Relaxed surfaces of Hf3N (R-3c)

Miller indices refer to the conventional cell with roughly a = 5.6 Å, c = 15.5 Å. A slab's termination, or an adsorbate's site, needn't be the most stable one. Unless it was free, the lattice is the bulk crystal's, which may come from another functional.

A (11-23) slab (36 Hf and 12 N atoms), relaxed in r2SCAN:
48
Lattice="6.0928 0 0 -1.017 18.5834 0 0 0 22.3491" pbc="T T F"
N 3.556 0.785 8.45
N -0.704 16.755 8.512
Hf 3.506 17.404 8.488
Hf 5.44 1.899 8.598
Hf 0.351 4.944 8.576
N 0.04 9.96 8.647
Hf 1.145 8.067 8.663
Hf 1.926 11.11 8.729
Hf 2.869 14.092 8.726
Hf 2.409 2.63 8.926
Hf 0.604 18.286 8.904
Hf 3.338 5.763 9.002
Hf 4.188 8.928 9.017
Hf -0.144 14.869 9.006
Hf 4.971 11.812 9.091
N 0.509 3.228 9.888
N 3.066 12.433 10.051
Hf 3.791 0.601 10.872
Hf 4.703 3.784 10.913
Hf 1.957 16.106 10.917
Hf 5.488 6.815 11.035
Hf 0.265 9.816 11.024
Hf 1.175 13.035 11.073
N 3.555 5.686 11.175
N 0 14.977 11.175
Hf 0.752 1.555 11.325
Hf 1.622 4.556 11.314
Hf 4.918 16.919 11.277
Hf 2.407 7.588 11.436
Hf 4.135 13.849 11.432
Hf 3.319 10.77 11.477
N 3.027 17.522 12.298
N 0.508 8.143 12.461
Hf 2.922 2.443 13.332
Hf 3.772 5.608 13.347
Hf 0.144 15.086 13.343
Hf 1.122 18.143 13.258
Hf 4.701 8.741 13.424
Hf -0.604 11.669 13.445
Hf 5.184 0.262 13.62
Hf 3.224 15.862 13.624
N 0.977 1.411 13.702
Hf -0.128 3.305 13.686
Hf 0.666 6.427 13.773
Hf 1.67 9.472 13.751
N 0.704 13.2 13.838
N 3.554 10.586 13.899
Hf 2.587 12.551 13.861

A (11-23) slab with H added as an adsorbate (1 H, 36 Hf and 12 N atoms), relaxed in r2SCAN with the first 31 atoms held:
49
Lattice="6.0928 0 0 -1.017 18.5834 0 0 0 22.3491" pbc="T T F"
N 3.556 0.785 7.2
Hf 3.506 17.404 7.238
Hf 5.44 1.899 7.348
Hf 0.351 4.944 7.326
N -0.704 16.755 7.262
Hf 1.145 8.067 7.413
N 0.04 9.96 7.397
Hf 1.926 11.11 7.479
Hf 2.869 14.092 7.476
Hf 2.409 2.63 7.676
Hf 0.604 18.286 7.654
Hf 3.338 5.763 7.752
Hf 4.188 8.928 7.767
Hf 4.971 11.812 7.841
Hf -0.144 14.869 7.756
N 0.509 3.228 8.638
N 3.066 12.433 8.801
Hf 3.791 0.601 9.622
Hf 4.703 3.784 9.663
Hf 1.957 16.106 9.667
Hf 5.488 6.815 9.785
Hf 0.265 9.816 9.774
Hf 1.175 13.035 9.823
N 3.555 5.686 9.925
N 0 14.977 9.925
Hf 4.918 16.919 10.027
Hf 0.752 1.555 10.075
Hf 1.622 4.556 10.064
Hf 2.407 7.588 10.186
Hf 3.319 10.77 10.227
Hf 4.135 13.849 10.182
N 3.025 17.519 11.046
N 0.519 8.151 11.219
Hf 1.119 18.144 12.009
Hf 2.921 2.442 12.064
Hf 3.795 5.582 12.095
Hf 0.143 15.085 12.093
Hf 4.698 8.748 12.161
Hf -0.606 11.668 12.192
Hf 5.172 0.26 12.373
N 0.966 1.402 12.444
Hf -0.105 3.304 12.443
Hf 3.226 15.862 12.373
Hf 0.683 6.422 12.491
Hf 1.673 9.48 12.508
Hf 2.587 12.557 12.609
N 0.703 13.201 12.59
N 3.555 10.592 12.655
H 5.441 5.088 13.377

A (11-23) slab with H added as an adsorbate (1 H, 36 Hf and 12 N atoms), relaxed in r2SCAN with the first 31 atoms held:
49
Lattice="6.0928 0 0 -1.017 18.5834 0 0 0 22.3491" pbc="T T F"
N 3.556 0.785 7.2
Hf 3.506 17.404 7.238
Hf 5.44 1.899 7.348
Hf 0.351 4.944 7.326
N -0.704 16.755 7.262
Hf 1.145 8.067 7.413
N 0.04 9.96 7.397
Hf 1.926 11.11 7.479
Hf 2.869 14.092 7.476
Hf 2.409 2.63 7.676
Hf 0.604 18.286 7.654
Hf 3.338 5.763 7.752
Hf 4.188 8.928 7.767
Hf 4.971 11.812 7.841
Hf -0.144 14.869 7.756
N 0.509 3.228 8.638
N 3.066 12.433 8.801
Hf 3.791 0.601 9.622
Hf 4.703 3.784 9.663
Hf 1.957 16.106 9.667
Hf 5.488 6.815 9.785
Hf 0.265 9.816 9.774
Hf 1.175 13.035 9.823
N 3.555 5.686 9.925
N 0 14.977 9.925
Hf 4.918 16.919 10.027
Hf 0.752 1.555 10.075
Hf 1.622 4.556 10.064
Hf 2.407 7.588 10.186
Hf 3.319 10.77 10.227
Hf 4.135 13.849 10.182
N 3.027 17.52 11.048
N 0.503 8.155 11.23
Hf 1.123 18.139 12.005
Hf 2.918 2.434 12.089
Hf 3.841 5.659 12.11
Hf 0.141 15.087 12.094
Hf 4.696 8.723 12.199
Hf -0.6 11.679 12.195
Hf 5.186 0.259 12.373
Hf -0.135 3.296 12.426
Hf 3.222 15.86 12.374
N 0.978 1.409 12.458
Hf 0.698 6.406 12.499
Hf 1.679 9.482 12.496
N 3.557 10.583 12.635
Hf 2.586 12.553 12.614
N 0.705 13.205 12.605
H 4.967 6.989 13.311
